Relaxed structures from a DFT study of a free-standing 1.53 nm thick (111) film of CoSi2 (Fm-3m); 15 atomic layers, both faces Si-terminated and cut 0.77 Å above the next Co layer

They can include metastable forms, forms that only their symmetry keeps from distorting, and reference structures, such as a clean host or a free molecule. Many lattices were held, and may come from another functional.

A film (5 Co and 10 Si atoms), relaxed in PBEsol:
15
Lattice="3.757 0 0 1.8785 3.2536 0 0 0 28.8" pbc="T T F"
Si 0 0 7.618
Co 3.757 2.169 8.269
Si 1.878 1.085 9.042
Si 3.757 2.169 10.558
Co 1.878 1.085 11.346
Si 0 0 12.095
Si 1.878 1.085 13.646
Co 0 0 14.4
Si 3.757 2.169 15.154
Si 0 0 16.705
Co 3.757 2.169 17.454
Si 1.878 1.085 18.242
Si 3.757 2.169 19.758
Co 1.878 1.085 20.531
Si 0 0 21.182

A film (5 Co and 10 Si atoms), relaxed in r2SCAN:
15
Lattice="3.757 0 0 1.8785 3.2536 0 0 0 28.8" pbc="T T F"
Si 0 0 7.618
Co 3.757 2.169 8.269
Si 1.878 1.085 9.044
Si 3.757 2.169 10.557
Co 1.878 1.085 11.345
Si 0 0 12.097
Si 1.878 1.085 13.647
Co 0 0 14.4
Si 3.757 2.169 15.153
Si 0 0 16.703
Co 3.757 2.169 17.455
Si 1.878 1.085 18.243
Si 3.757 2.169 19.756
Co 1.878 1.085 20.531
Si 0 0 21.182
